Relaxed structures: Pm-3m SrTiO3(110) on R-3m KErS2(10-14)

3 cells of SrTiO3(110) on 2 of KErS2(10-14), with [001] along [1-210]; the film is strained by +3.9% and +2.0% in the plane and −1.6% along its normal. The learned potential PET-MAD placed the film on the substrate, for up to three pairs of terminations. DFT then relaxed up to 6 Å on each side of the interface, with the rest of the substrate held and the rest of the film rigid, and the same atoms of each slab alone.

The interface (14 Er, 14 K, 63 O, 28 S, 21 Sr and 21 Ti atoms), relaxed in r2SCAN+rVV10:
161
Lattice="3.9795 0 0 0 17.1939 0 0 0 51.84" pbc="T T F"
K 0.006 6.032 6.671
S 1.993 8.497 6.668
K 0.006 14.629 6.671
S 1.993 17.093 6.668
S 1.992 3.563 7.025
S 1.992 12.16 7.025
Er 0 1.643 7.06
Er 0 10.24 7.06
S 0.001 1.759 9.709
S 0.001 10.355 9.709
Er 1.989 3.681 9.777
K 1.992 7.913 9.779
Er 1.989 12.278 9.777
K 1.992 16.509 9.779
S 0 5.531 9.955
S 0 14.128 9.955
S 1.99 3.672 12.559
S 1.99 12.269 12.559
K 0 1.228 12.745
Er 0 5.527 12.745
K 0 9.825 12.745
Er 0 14.124 12.745
S 1.99 7.382 12.932
S 1.99 15.979 12.932
S 0 5.514 15.472
S 0 14.111 15.472
K 1.99 3.071 15.658
Er 1.99 7.369 15.658
K 1.99 11.668 15.658
Er 1.99 15.966 15.658
S 0 0.627 15.844
S 0 9.224 15.844
S 1.99 7.356 18.385
S 1.99 15.953 18.385
Er 0 0.614 18.571
K 0 4.913 18.571
Er 0 9.211 18.571
K 0 13.51 18.571
S 1.99 2.469 18.757
S 1.99 11.066 18.757
S 0 9.199 21.242
S 0.002 0.621 21.34
K 1.991 6.776 21.433
Er 1.99 11.055 21.457
Er 1.992 2.488 21.558
K 1.99 15.301 21.574
S 0.003 4.32 21.698
S 0 12.903 21.725
S 1.989 10.861 24.117
K 0.002 8.651 24.216
K 0.003 17.043 24.325
S 1.995 2.611 24.456
Er 0.007 4.576 24.451
S 1.996 6.412 24.509
Er 3.978 12.621 24.488
S 1.989 14.423 24.963
O 0.018 5.118 26.564
O 3.977 11.819 26.628
O 3.972 0.191 26.782
Sr 1.976 1.499 27.496
Sr 1.947 6.825 27.583
Sr 1.968 13.125 27.697
O 2.026 10.138 27.786
Ti 3.903 10.423 27.79
Ti 3.941 16.064 27.938
O 1.994 15.808 28.014
Ti 3.929 4.298 28.122
O 2.005 4.2 28.206
O 0.017 8.383 28.732
O 0.015 2.484 28.783
O 0 14.139 28.914
O 0.013 5.715 29.279
O 3.973 11.387 29.298
O 3.974 17.061 29.441
Ti 3.913 7.454 30.349
O 2.017 7.336 30.445
O 2.027 1.567 30.532
Ti 3.87 1.602 30.475
Sr 1.963 10.28 30.512
O 2.008 13.026 30.509
Ti 3.906 13.125 30.469
Sr 1.964 15.981 30.565
Sr 1.97 4.656 30.685
O 0.004 3.124 31.714
O 0.003 8.858 31.679
O 3.976 14.559 31.755
O 0.011 0.241 31.945
O 0.002 5.949 31.9
O 0.005 11.67 31.902
Sr 1.982 1.64 33.193
O 1.982 4.505 33.193
Ti 3.972 4.505 33.193
Sr 1.982 7.371 33.193
O 1.982 10.237 33.193
Ti 3.972 10.237 33.193
Sr 1.982 13.102 33.193
O 1.982 15.968 33.193
Ti 3.972 15.968 33.193
O 3.972 0.207 34.551
O 3.972 3.072 34.551
O 3.972 5.938 34.551
O 3.972 8.804 34.551
O 3.972 11.669 34.551
O 3.972 14.535 34.551
O 1.982 1.64 35.909
Ti 3.972 1.64 35.909
Sr 1.982 4.505 35.909
O 1.982 7.371 35.909
Ti 3.972 7.371 35.909
Sr 1.982 10.237 35.909
O 1.982 13.102 35.909
Ti 3.972 13.102 35.909
Sr 1.982 15.968 35.909
O 3.972 0.207 37.267
O 3.972 3.072 37.267
O 3.972 5.938 37.267
O 3.972 8.804 37.267
O 3.972 11.669 37.267
O 3.972 14.535 37.267
Sr 1.982 1.64 38.625
O 1.982 4.505 38.625
Ti 3.972 4.505 38.625
Sr 1.982 7.371 38.625
O 1.982 10.237 38.625
Ti 3.972 10.237 38.625
Sr 1.982 13.102 38.625
O 1.982 15.968 38.625
Ti 3.972 15.968 38.625
O 3.972 0.207 39.983
O 3.972 3.072 39.983
O 3.972 5.938 39.983
O 3.972 8.804 39.983
O 3.972 11.669 39.983
O 3.972 14.535 39.983
O 1.979 1.619 41.339
Ti 0.005 1.717 41.346
Sr 1.987 4.572 41.316
Ti 0.005 7.448 41.346
O 1.979 7.35 41.339
Sr 1.987 10.304 41.316
O 1.979 13.082 41.339
Ti 0.005 13.18 41.346
Sr 1.987 16.035 41.316
O 3.975 0.009 42.538
O 3.975 5.74 42.538
O 3.975 11.471 42.538
O 3.972 2.819 42.848
O 3.972 8.551 42.848
O 3.972 14.282 42.848
Sr 1.985 1.747 44.044
Sr 1.985 7.478 44.044
Sr 1.985 13.209 44.044
O 1.983 4.366 44.144
Ti 3.978 4.824 44.081
O 1.983 10.097 44.144
Ti 3.978 10.555 44.081
O 1.983 15.829 44.144
Ti 3.978 16.286 44.081
O 3.974 0.489 45.108
O 3.974 6.221 45.108
O 3.974 11.952 45.108

The strained slab of Pm-3m SrTiO3(110) alone (63 O, 21 Sr and 21 Ti atoms), relaxed in r2SCAN+rVV10:
105
Lattice="3.9795 0 0 0 17.1939 0 0 0 32" pbc="T T F"
O 3.972 0.404 6.822
O 3.972 6.134 6.822
O 3.972 11.866 6.822
Sr 1.978 1.672 7.843
O 1.987 4.326 7.817
Sr 1.978 7.403 7.842
O 1.986 10.057 7.817
Sr 1.978 13.135 7.842
O 1.986 15.789 7.817
Ti 3.969 4.75 7.868
Ti 3.97 10.482 7.868
Ti 3.97 16.214 7.868
O 3.978 2.755 9.008
O 3.978 8.486 9.008
O 3.978 14.217 9.008
O 3.976 5.688 9.407
O 3.977 11.419 9.407
O 3.977 17.151 9.407
Ti 3.923 1.699 10.542
Ti 3.926 7.43 10.542
Ti 3.924 13.161 10.542
O 2.004 1.59 10.555
Sr 1.972 4.548 10.603
O 2.002 7.322 10.555
Sr 1.973 10.279 10.602
O 2.003 13.053 10.555
Sr 1.972 16.01 10.603
O 3.978 3.108 11.836
O 3.977 8.839 11.836
O 3.978 14.57 11.836
O 0.003 0.225 11.981
O 0.002 5.956 11.981
O 0.002 11.688 11.981
Sr 1.983 1.665 13.273
O 1.983 4.53 13.273
Ti 3.973 4.53 13.273
Sr 1.983 7.396 13.273
O 1.983 10.262 13.273
Ti 3.973 10.262 13.273
Sr 1.983 13.127 13.273
O 1.983 15.993 13.273
Ti 3.973 15.993 13.273
O 3.973 0.232 14.63
O 3.973 3.098 14.63
O 3.973 5.963 14.63
O 3.973 8.829 14.63
O 3.973 11.695 14.63
O 3.973 14.56 14.63
O 1.983 1.665 15.989
Ti 3.973 1.665 15.989
Sr 1.983 4.53 15.989
O 1.983 7.396 15.989
Ti 3.973 7.396 15.989
Sr 1.983 10.262 15.989
O 1.983 13.127 15.989
Ti 3.973 13.127 15.989
Sr 1.983 15.993 15.989
O 3.973 0.232 17.346
O 3.973 3.098 17.346
O 3.973 5.963 17.346
O 3.973 8.829 17.346
O 3.973 11.695 17.346
O 3.973 14.56 17.346
Sr 1.983 1.665 18.705
O 1.983 4.53 18.705
Ti 3.973 4.53 18.705
Sr 1.983 7.396 18.705
O 1.983 10.262 18.705
Ti 3.973 10.262 18.705
Sr 1.983 13.127 18.705
O 1.983 15.993 18.705
Ti 3.973 15.993 18.705
O 3.973 0.232 20.063
O 3.973 3.098 20.063
O 3.973 5.963 20.063
O 3.973 8.829 20.063
O 3.973 11.695 20.063
O 3.973 14.56 20.063
O 1.98 1.644 21.418
Ti 0.006 1.742 21.425
Sr 1.988 4.598 21.396
O 1.98 7.375 21.418
Ti 0.006 7.473 21.425
Sr 1.988 10.329 21.396
O 1.98 13.107 21.418
Ti 0.006 13.205 21.425
Sr 1.988 16.06 21.396
O 3.975 0.034 22.617
O 3.975 5.765 22.617
O 3.975 11.496 22.617
O 3.972 2.845 22.927
O 3.972 8.576 22.927
O 3.972 14.307 22.927
Sr 1.986 1.772 24.123
Sr 1.986 7.503 24.123
Sr 1.986 13.235 24.123
O 1.983 4.391 24.223
Ti 3.979 4.849 24.16
O 1.983 10.122 24.223
Ti 3.979 10.58 24.16
O 1.983 15.854 24.223
Ti 3.979 16.311 24.16
O 3.974 0.515 25.187
O 3.974 6.246 25.187
O 3.974 11.977 25.187
